Relaxed structures from a DFT study of O2 adsorbed on GaN(0001), with NH2 on three in four of the top Ga atoms and NH3 on the rest

They can include metastable forms and reference structures, such as a clean host or a free molecule. Learned potentials proposed many of the starting structures, and made any amorphous part.

A slab (Ga48H36N60O2, net moment 2 μB), relaxed in r2SCAN+rVV10 with the first 57 atoms held:
146
Lattice="11.0056 0 0 -5.5028 9.5311 0 0 0 29" pbc="T T F"
H 1.828 0.011 5
H -0.904 1.588 5
H 1.828 3.165 5
H 7.331 3.188 5
H 4.598 4.766 5
H 7.33 6.342 5
H 1.827 6.365 5
H -0.904 7.942 5
H 1.828 9.52 5
N 7.339 0.003 6.02
N 4.586 1.588 5.954
N 10.085 1.588 6.02
N 1.836 3.18 6.02
N 7.339 3.174 6.02
N -0.917 4.766 5.954
N 4.582 4.766 6.02
N -3.667 6.357 6.02
N 1.836 6.351 6.02
N -0.921 7.942 6.02
N 4.586 7.943 5.954
N -3.667 9.528 6.02
Ga 3.708 0.068 6.603
Ga 0.917 1.588 6.64
Ga 6.341 1.589 6.604
Ga 3.708 3.109 6.603
Ga -1.795 3.245 6.604
Ga 0.839 4.766 6.603
Ga 6.42 4.766 6.64
Ga -1.795 6.286 6.603
Ga 3.708 6.422 6.603
Ga 0.917 7.943 6.64
Ga 6.342 7.943 6.603
Ga 3.708 9.463 6.604
N 3.668 0 8.56
N 9.171 0 8.56
N 0.917 1.589 8.56
N 6.42 1.589 8.56
N -1.834 3.177 8.56
N 3.668 3.177 8.56
N 0.917 4.766 8.56
N 6.42 4.766 8.56
N -1.834 6.354 8.56
N 3.668 6.354 8.56
N -4.586 7.943 8.56
N 0.917 7.943 8.56
Ga 1.834 0 9.198
Ga 7.337 0 9.198
Ga -0.917 1.589 9.198
Ga 4.586 1.589 9.198
Ga 1.834 3.177 9.198
Ga 7.337 3.177 9.198
Ga -0.917 4.766 9.198
Ga 4.586 4.766 9.198
Ga -3.668 6.354 9.198
Ga 1.834 6.354 9.198
Ga -0.917 7.943 9.198
Ga 4.586 7.943 9.198
N 1.836 0.003 11.144
N -0.912 1.586 11.138
N 4.586 1.587 11.146
N 1.83 3.172 11.136
N 7.337 3.183 11.137
N -0.919 4.766 11.146
N 4.592 4.765 11.136
N 1.832 6.36 11.136
N 7.334 6.354 11.144
N -0.915 7.94 11.144
N 4.587 7.944 11.146
N 1.829 9.529 11.137
Ga 9.164 0.005 11.782
Ga 0.917 1.587 11.804
Ga 6.427 1.593 11.782
Ga 3.664 3.182 11.777
Ga 9.171 3.169 11.782
Ga 0.923 4.767 11.777
Ga 6.421 4.766 11.803
Ga 3.667 6.348 11.777
Ga -1.84 6.356 11.791
Ga -4.582 7.947 11.791
Ga 0.917 7.944 11.803
Ga -1.833 9.526 11.791
N 9.156 0.005 13.723
N 0.917 1.586 13.744
N 6.432 1.6 13.723
N 3.662 3.185 13.714
N 9.175 3.162 13.724
N 0.927 4.767 13.715
N 6.421 4.766 13.742
N 3.665 6.345 13.714
N -1.845 6.35 13.744
N 0.917 7.944 13.742
N -4.584 7.955 13.744
N -1.825 9.525 13.745
Ga 4.592 1.603 14.286
Ga -0.908 4.754 14.287
Ga 4.571 7.941 14.285
Ga 1.845 0.014 14.406
Ga 7.323 0.003 14.399
Ga 10.093 1.576 14.399
Ga 1.832 3.179 14.393
Ga 7.346 3.188 14.399
Ga 4.585 4.762 14.392
Ga 1.838 6.355 14.393
Ga 7.319 6.356 14.403
Ga -0.908 7.928 14.4
N 7.178 0.072 16.313
N 1.984 0.161 16.31
N 10.104 1.416 16.313
N 4.644 1.696 16.277
N 1.734 3.196 16.305
N 7.478 3.28 16.314
N -0.852 4.66 16.278
N 4.619 4.668 16.305
N 1.901 6.432 16.306
N 7.119 6.398 16.304
N -0.853 7.725 16.301
N 4.464 7.939 16.276
H 4.689 2.701 16.538
H -0.007 4.115 16.54
H 3.571 7.476 16.538
H 5.484 1.182 16.589
H 1.841 2.218 16.586
H -1.719 4.192 16.592
H 5.41 5.252 16.587
H 0.999 6.824 16.586
H 5.251 7.402 16.649
H 4.489 8.924 16.589
H 8.038 0.446 16.706
H 3.786 1.283 16.65
H -0.066 1.864 16.679
H 9.35 1.975 16.706
H 7.377 2.347 16.706
H 2.557 3.642 16.7
H 6.666 3.772 16.678
H 3.819 5.154 16.7
H 1.879 5.495 16.7
H -0.777 5.609 16.653
H -3.652 7.295 16.71
H -1.753 7.467 16.685
H 1.648 8.654 16.677
H -2.857 9.04 16.711
H 1.116 0.087 16.828
H 7.615 5.679 16.819
H -0.497 8.514 16.829
O -2.04 6.338 19.16
O -2.546 7.43 19.24

A slab (Ga48H36N60O2, net moment 2 μB), relaxed in r2SCAN+rVV10 with the first 57 atoms held:
146
Lattice="11.0056 0 0 -5.5028 9.5311 0 0 0 29" pbc="T T F"
H 1.828 0.011 5
H -0.904 1.588 5
H 1.828 3.165 5
H 7.331 3.188 5
H 4.598 4.766 5
H 7.33 6.342 5
H 1.827 6.365 5
H -0.904 7.942 5
H 1.828 9.52 5
N 7.339 0.003 6.02
N 4.586 1.588 5.954
N 10.085 1.588 6.02
N 1.836 3.18 6.02
N 7.339 3.174 6.02
N -0.917 4.766 5.954
N 4.582 4.766 6.02
N -3.667 6.357 6.02
N 1.836 6.351 6.02
N -0.921 7.942 6.02
N 4.586 7.943 5.954
N -3.667 9.528 6.02
Ga 3.708 0.068 6.603
Ga 0.917 1.588 6.64
Ga 6.341 1.589 6.604
Ga 3.708 3.109 6.603
Ga -1.795 3.245 6.604
Ga 0.839 4.766 6.603
Ga 6.42 4.766 6.64
Ga -1.795 6.286 6.603
Ga 3.708 6.422 6.603
Ga 0.917 7.943 6.64
Ga 6.342 7.943 6.603
Ga 3.708 9.463 6.604
N 3.668 0 8.56
N 9.171 0 8.56
N 0.917 1.589 8.56
N 6.42 1.589 8.56
N -1.834 3.177 8.56
N 3.668 3.177 8.56
N 0.917 4.766 8.56
N 6.42 4.766 8.56
N -1.834 6.354 8.56
N 3.668 6.354 8.56
N -4.586 7.943 8.56
N 0.917 7.943 8.56
Ga 1.834 0 9.198
Ga 7.337 0 9.198
Ga -0.917 1.589 9.198
Ga 4.586 1.589 9.198
Ga 1.834 3.177 9.198
Ga 7.337 3.177 9.198
Ga -0.917 4.766 9.198
Ga 4.586 4.766 9.198
Ga -3.668 6.354 9.198
Ga 1.834 6.354 9.198
Ga -0.917 7.943 9.198
Ga 4.586 7.943 9.198
N 1.836 0.003 11.144
N -0.912 1.586 11.137
N 4.586 1.587 11.146
N 1.83 3.172 11.136
N 7.337 3.183 11.137
N -0.919 4.766 11.146
N 4.592 4.765 11.136
N 1.832 6.36 11.136
N 7.333 6.354 11.144
N -0.915 7.94 11.144
N 4.587 7.944 11.146
N 1.829 9.528 11.137
Ga 9.164 0.004 11.782
Ga 0.917 1.588 11.804
Ga 6.427 1.593 11.782
Ga 3.665 3.182 11.777
Ga 9.171 3.169 11.781
Ga 0.923 4.767 11.776
Ga 6.421 4.766 11.803
Ga 3.667 6.348 11.776
Ga -1.84 6.356 11.791
Ga -4.582 7.947 11.791
Ga 0.916 7.944 11.803
Ga -1.833 9.526 11.791
N 9.156 0.005 13.723
N 0.917 1.587 13.743
N 6.432 1.6 13.723
N 3.662 3.185 13.715
N 9.175 3.161 13.722
N 0.927 4.767 13.714
N 6.422 4.767 13.743
N 3.666 6.345 13.713
N -1.845 6.35 13.745
N 0.915 7.944 13.742
N -4.584 7.954 13.745
N -1.825 9.524 13.745
Ga 4.592 1.602 14.286
Ga -0.909 4.753 14.283
Ga 4.571 7.941 14.285
Ga 1.844 0.015 14.405
Ga 7.323 0.003 14.399
Ga 10.093 1.575 14.399
Ga 1.832 3.18 14.393
Ga 7.346 3.188 14.398
Ga 4.585 4.763 14.393
Ga 1.838 6.356 14.39
Ga 7.32 6.356 14.405
Ga -0.91 7.927 14.405
N 7.179 0.071 16.313
N 1.987 0.165 16.307
N 10.105 1.415 16.313
N 4.644 1.697 16.277
N 1.73 3.197 16.305
N 7.479 3.277 16.312
N -0.856 4.66 16.273
N 4.621 4.667 16.305
N 1.903 6.433 16.302
N 7.119 6.403 16.307
N -0.848 7.728 16.306
N 4.463 7.939 16.276
H 4.69 2.701 16.538
H -0.009 4.118 16.536
H 3.57 7.476 16.537
H 5.483 1.181 16.59
H 3.785 1.285 16.649
H 1.84 2.22 16.588
H -1.723 4.189 16.585
H 5.411 5.252 16.587
H -0.786 5.61 16.646
H 1 6.821 16.585
H 5.25 7.401 16.649
H 4.489 8.924 16.589
H 8.039 0.447 16.705
H -0.067 1.868 16.678
H 9.349 1.971 16.705
H 7.374 2.344 16.704
H 2.548 3.647 16.706
H 6.67 3.773 16.678
H 3.821 5.152 16.703
H 1.886 5.496 16.694
H -3.654 7.304 16.706
H -1.741 7.474 16.712
H 1.652 8.653 16.677
H -2.85 9.045 16.704
H 1.12 0.088 16.828
H 7.619 5.69 16.827
H -0.475 8.512 16.829
O 0.876 5.04 19.169
O 0.134 5.992 19.165

A slab (Ga48H36N60O2, net moment 2 μB), relaxed in r2SCAN+rVV10 with the first 57 atoms held:
146
Lattice="11.0056 0 0 -5.5028 9.5311 0 0 0 29" pbc="T T F"
H 1.828 0.011 5
H -0.904 1.588 5
H 1.828 3.165 5
H 7.331 3.188 5
H 4.598 4.766 5
H 7.33 6.342 5
H 1.827 6.365 5
H -0.904 7.942 5
H 1.828 9.52 5
N 7.339 0.003 6.02
N 4.586 1.588 5.954
N 10.085 1.588 6.02
N 1.836 3.18 6.02
N 7.339 3.174 6.02
N -0.917 4.766 5.954
N 4.582 4.766 6.02
N -3.667 6.357 6.02
N 1.836 6.351 6.02
N -0.921 7.942 6.02
N 4.586 7.943 5.954
N -3.667 9.528 6.02
Ga 3.708 0.068 6.603
Ga 0.917 1.588 6.64
Ga 6.341 1.589 6.604
Ga 3.708 3.109 6.603
Ga -1.795 3.245 6.604
Ga 0.839 4.766 6.603
Ga 6.42 4.766 6.64
Ga -1.795 6.286 6.603
Ga 3.708 6.422 6.603
Ga 0.917 7.943 6.64
Ga 6.342 7.943 6.603
Ga 3.708 9.463 6.604
N 3.668 0 8.56
N 9.171 0 8.56
N 0.917 1.589 8.56
N 6.42 1.589 8.56
N -1.834 3.177 8.56
N 3.668 3.177 8.56
N 0.917 4.766 8.56
N 6.42 4.766 8.56
N -1.834 6.354 8.56
N 3.668 6.354 8.56
N -4.586 7.943 8.56
N 0.917 7.943 8.56
Ga 1.834 0 9.198
Ga 7.337 0 9.198
Ga -0.917 1.589 9.198
Ga 4.586 1.589 9.198
Ga 1.834 3.177 9.198
Ga 7.337 3.177 9.198
Ga -0.917 4.766 9.198
Ga 4.586 4.766 9.198
Ga -3.668 6.354 9.198
Ga 1.834 6.354 9.198
Ga -0.917 7.943 9.198
Ga 4.586 7.943 9.198
N 1.836 0.004 11.144
N -0.912 1.586 11.138
N 4.586 1.587 11.146
N 1.83 3.172 11.136
N 7.337 3.183 11.137
N -0.919 4.766 11.146
N 4.592 4.765 11.136
N 1.832 6.36 11.136
N 7.334 6.354 11.144
N -0.915 7.94 11.144
N 4.587 7.944 11.146
N 1.829 9.529 11.137
Ga 9.164 0.005 11.782
Ga 0.917 1.588 11.804
Ga 6.427 1.593 11.782
Ga 3.665 3.182 11.777
Ga 9.171 3.169 11.782
Ga 0.923 4.767 11.777
Ga 6.421 4.766 11.803
Ga 3.666 6.349 11.777
Ga -1.839 6.356 11.791
Ga -4.582 7.947 11.79
Ga 0.917 7.944 11.804
Ga -1.833 9.526 11.791
N 9.156 0.005 13.723
N 0.917 1.587 13.743
N 6.432 1.6 13.723
N 3.662 3.185 13.714
N 9.175 3.162 13.724
N 0.927 4.768 13.714
N 6.422 4.767 13.742
N 3.665 6.345 13.714
N -1.845 6.351 13.745
N 0.916 7.944 13.743
N -4.584 7.956 13.744
N -1.825 9.524 13.745
Ga 4.592 1.602 14.286
Ga -0.908 4.754 14.285
Ga 4.571 7.942 14.285
Ga 1.844 0.015 14.405
Ga 7.323 0.003 14.399
Ga 10.093 1.575 14.399
Ga 1.832 3.18 14.392
Ga 7.346 3.189 14.399
Ga 4.585 4.763 14.393
Ga 1.838 6.356 14.393
Ga 7.319 6.358 14.402
Ga -0.909 7.927 14.405
N 7.182 0.073 16.313
N 1.988 0.162 16.307
N 10.106 1.415 16.313
N 4.644 1.695 16.277
N 1.733 3.195 16.305
N 7.477 3.279 16.314
N -0.849 4.66 16.276
N 4.618 4.666 16.305
N 1.904 6.431 16.305
N 7.117 6.393 16.304
N -0.846 7.731 16.306
N 4.467 7.938 16.276
H 4.688 2.7 16.539
H -0.002 4.115 16.535
H 3.575 7.474 16.539
H 5.486 1.182 16.589
H 3.787 1.28 16.65
H 1.844 2.217 16.586
H -1.715 4.192 16.59
H 5.408 5.251 16.588
H -0.774 5.609 16.649
H 1.003 6.826 16.588
H 5.256 7.401 16.645
H 4.492 8.922 16.59
H 8.043 0.447 16.703
H -0.064 1.864 16.678
H 9.353 1.973 16.708
H 7.383 2.346 16.706
H 2.554 3.644 16.701
H 6.663 3.766 16.68
H 3.818 5.153 16.7
H 1.88 5.495 16.7
H -3.634 7.279 16.722
H -1.734 7.471 16.715
H 1.653 8.656 16.678
H -2.851 9.037 16.701
H 1.121 0.082 16.826
H 7.603 5.657 16.804
H -0.476 8.518 16.828
O -1.989 6.123 19.125
O -2.551 5.062 19.244

A slab (Ga48H36N60O2, net moment 2 μB), relaxed in r2SCAN+rVV10 with the first 57 atoms held:
146
Lattice="11.0056 0 0 -5.5028 9.5311 0 0 0 29" pbc="T T F"
H 1.828 0.011 5
H -0.904 1.588 5
H 1.828 3.165 5
H 7.331 3.188 5
H 4.598 4.766 5
H 7.33 6.342 5
H 1.827 6.365 5
H -0.904 7.942 5
H 1.828 9.52 5
N 7.339 0.003 6.02
N 4.586 1.588 5.954
N 10.085 1.588 6.02
N 1.836 3.18 6.02
N 7.339 3.174 6.02
N -0.917 4.766 5.954
N 4.582 4.766 6.02
N -3.667 6.357 6.02
N 1.836 6.351 6.02
N -0.921 7.942 6.02
N 4.586 7.943 5.954
N -3.667 9.528 6.02
Ga 3.708 0.068 6.603
Ga 0.917 1.588 6.64
Ga 6.341 1.589 6.604
Ga 3.708 3.109 6.603
Ga -1.795 3.245 6.604
Ga 0.839 4.766 6.603
Ga 6.42 4.766 6.64
Ga -1.795 6.286 6.603
Ga 3.708 6.422 6.603
Ga 0.917 7.943 6.64
Ga 6.342 7.943 6.603
Ga 3.708 9.463 6.604
N 3.668 0 8.56
N 9.171 0 8.56
N 0.917 1.589 8.56
N 6.42 1.589 8.56
N -1.834 3.177 8.56
N 3.668 3.177 8.56
N 0.917 4.766 8.56
N 6.42 4.766 8.56
N -1.834 6.354 8.56
N 3.668 6.354 8.56
N -4.586 7.943 8.56
N 0.917 7.943 8.56
Ga 1.834 0 9.198
Ga 7.337 0 9.198
Ga -0.917 1.589 9.198
Ga 4.586 1.589 9.198
Ga 1.834 3.177 9.198
Ga 7.337 3.177 9.198
Ga -0.917 4.766 9.198
Ga 4.586 4.766 9.198
Ga -3.668 6.354 9.198
Ga 1.834 6.354 9.198
Ga -0.917 7.943 9.198
Ga 4.586 7.943 9.198
N 1.836 0.003 11.144
N -0.912 1.586 11.137
N 4.586 1.587 11.146
N 1.83 3.172 11.136
N 7.337 3.183 11.137
N -0.919 4.766 11.146
N 4.592 4.765 11.136
N 1.832 6.36 11.136
N 7.334 6.354 11.145
N -0.915 7.94 11.144
N 4.587 7.944 11.146
N 1.829 9.528 11.137
Ga 9.164 0.004 11.781
Ga 0.917 1.588 11.803
Ga 6.427 1.593 11.781
Ga 3.664 3.182 11.777
Ga 9.171 3.169 11.782
Ga 0.923 4.767 11.777
Ga 6.421 4.766 11.804
Ga 3.667 6.349 11.777
Ga -1.84 6.356 11.792
Ga -4.582 7.947 11.792
Ga 0.916 7.943 11.802
Ga -1.833 9.526 11.791
N 9.156 0.005 13.722
N 0.917 1.587 13.742
N 6.432 1.6 13.722
N 3.662 3.185 13.714
N 9.175 3.162 13.723
N 0.927 4.768 13.715
N 6.422 4.767 13.743
N 3.665 6.345 13.714
N -1.845 6.35 13.746
N 0.915 7.943 13.741
N -4.584 7.954 13.746
N -1.825 9.524 13.746
Ga 4.592 1.603 14.285
Ga -0.908 4.754 14.286
Ga 4.571 7.942 14.286
Ga 1.844 0.015 14.405
Ga 7.322 0.002 14.395
Ga 10.093 1.576 14.398
Ga 1.832 3.18 14.393
Ga 7.346 3.188 14.4
Ga 4.585 4.763 14.393
Ga 1.838 6.355 14.393
Ga 7.32 6.356 14.405
Ga -0.91 7.927 14.404
N 7.183 0.075 16.308
N 1.986 0.166 16.307
N 10.106 1.418 16.311
N 4.646 1.699 16.277
N 1.733 3.197 16.305
N 7.48 3.279 16.314
N -0.852 4.662 16.277
N 4.62 4.668 16.305
N 1.903 6.435 16.305
N 7.119 6.403 16.308
N -0.848 7.731 16.307
N 4.465 7.939 16.277
H 4.691 2.704 16.537
H -0.004 4.119 16.538
H 3.572 7.478 16.54
H 5.486 1.185 16.589
H 1.845 2.22 16.587
H -1.718 4.192 16.59
H 5.411 5.252 16.587
H -0.779 5.612 16.649
H 1.002 6.829 16.587
H 5.251 7.402 16.65
H 4.491 8.924 16.591
H 8.045 0.457 16.685
H 3.788 1.286 16.651
H -0.064 1.868 16.675
H 9.353 1.976 16.705
H 7.378 2.348 16.71
H 2.554 3.647 16.7
H 6.672 3.775 16.68
H 3.821 5.156 16.701
H 1.881 5.5 16.702
H -3.654 7.304 16.707
H -1.744 7.483 16.709
H 1.664 8.66 16.68
H -2.851 9.047 16.706
H 1.118 0.088 16.827
H 7.619 5.689 16.827
H -0.477 8.52 16.825
O 3.433 9.47 19.204
O 8.468 1.047 19.283

A slab (Ga48H36N60O2, net moment 2 μB), relaxed in r2SCAN+rVV10 with the first 57 atoms held:
146
Lattice="11.0056 0 0 -5.5028 9.5311 0 0 0 29" pbc="T T F"
H 1.828 0.011 5
H -0.904 1.588 5
H 1.828 3.165 5
H 7.331 3.188 5
H 4.598 4.766 5
H 7.33 6.342 5
H 1.827 6.365 5
H -0.904 7.942 5
H 1.828 9.52 5
N 7.339 0.003 6.02
N 4.586 1.588 5.954
N 10.085 1.588 6.02
N 1.836 3.18 6.02
N 7.339 3.174 6.02
N -0.917 4.766 5.954
N 4.582 4.766 6.02
N -3.667 6.357 6.02
N 1.836 6.351 6.02
N -0.921 7.942 6.02
N 4.586 7.943 5.954
N -3.667 9.528 6.02
Ga 3.708 0.068 6.603
Ga 0.917 1.588 6.64
Ga 6.341 1.589 6.604
Ga 3.708 3.109 6.603
Ga -1.795 3.245 6.604
Ga 0.839 4.766 6.603
Ga 6.42 4.766 6.64
Ga -1.795 6.286 6.603
Ga 3.708 6.422 6.603
Ga 0.917 7.943 6.64
Ga 6.342 7.943 6.603
Ga 3.708 9.463 6.604
N 3.668 0 8.56
N 9.171 0 8.56
N 0.917 1.589 8.56
N 6.42 1.589 8.56
N -1.834 3.177 8.56
N 3.668 3.177 8.56
N 0.917 4.766 8.56
N 6.42 4.766 8.56
N -1.834 6.354 8.56
N 3.668 6.354 8.56
N -4.586 7.943 8.56
N 0.917 7.943 8.56
Ga 1.834 0 9.198
Ga 7.337 0 9.198
Ga -0.917 1.589 9.198
Ga 4.586 1.589 9.198
Ga 1.834 3.177 9.198
Ga 7.337 3.177 9.198
Ga -0.917 4.766 9.198
Ga 4.586 4.766 9.198
Ga -3.668 6.354 9.198
Ga 1.834 6.354 9.198
Ga -0.917 7.943 9.198
Ga 4.586 7.943 9.198
N 1.836 0.003 11.144
N -0.912 1.586 11.137
N 4.586 1.587 11.146
N 1.831 3.172 11.136
N 7.337 3.183 11.138
N -0.919 4.766 11.146
N 4.592 4.765 11.136
N 1.832 6.36 11.136
N 7.334 6.354 11.144
N -0.915 7.94 11.144
N 4.587 7.944 11.146
N 1.829 9.528 11.137
Ga 9.164 0.004 11.782
Ga 0.916 1.588 11.802
Ga 6.427 1.593 11.782
Ga 3.665 3.182 11.777
Ga 9.171 3.169 11.782
Ga 0.923 4.767 11.777
Ga 6.421 4.766 11.804
Ga 3.667 6.348 11.777
Ga -1.84 6.356 11.791
Ga -4.582 7.946 11.791
Ga 0.917 7.944 11.803
Ga -1.833 9.526 11.791
N 9.156 0.005 13.723
N 0.916 1.588 13.741
N 6.432 1.6 13.723
N 3.663 3.185 13.715
N 9.175 3.161 13.723
N 0.927 4.767 13.715
N 6.422 4.768 13.744
N -1.845 6.35 13.745
N 3.665 6.345 13.714
N 0.916 7.944 13.742
N -4.584 7.954 13.745
N -1.825 9.524 13.744
Ga 4.592 1.602 14.287
Ga -0.908 4.753 14.285
Ga 4.57 7.941 14.285
Ga 1.842 0.016 14.399
Ga 7.323 0.003 14.399
Ga 10.093 1.575 14.399
Ga 1.832 3.179 14.392
Ga 7.346 3.188 14.399
Ga 4.585 4.762 14.393
Ga 1.838 6.355 14.393
Ga 7.32 6.356 14.406
Ga -0.909 7.927 14.403
N 7.18 0.071 16.313
N 1.99 0.162 16.301
N 10.106 1.413 16.312
N 4.645 1.696 16.278
N 1.734 3.194 16.305
N 7.479 3.277 16.313
N -0.852 4.659 16.277
N 4.62 4.667 16.305
N 1.903 6.431 16.305
N 7.121 6.401 16.31
N -0.847 7.729 16.305
N 4.465 7.939 16.276
H 4.691 2.7 16.539
H -0.005 4.116 16.538
H 3.572 7.476 16.538
H 5.486 1.181 16.591
H 1.845 2.217 16.586
H -1.718 4.189 16.589
H 5.411 5.251 16.587
H 1.001 6.824 16.587
H 5.252 7.401 16.648
H 4.49 8.924 16.588
H 8.04 0.446 16.705
H 3.788 1.283 16.654
H -0.064 1.862 16.677
H 9.353 1.972 16.706
H 7.376 2.344 16.704
H 2.555 3.643 16.7
H 6.67 3.771 16.679
H 3.82 5.154 16.701
H 1.88 5.495 16.7
H -0.78 5.608 16.651
H -3.65 7.298 16.718
H -1.742 7.475 16.706
H 1.651 8.654 16.678
H -2.842 9.038 16.68
H 1.129 0.074 16.829
H 7.615 5.682 16.827
H -0.481 8.519 16.824
O -2.497 8.35 19.206
O -1.821 9.348 19.179
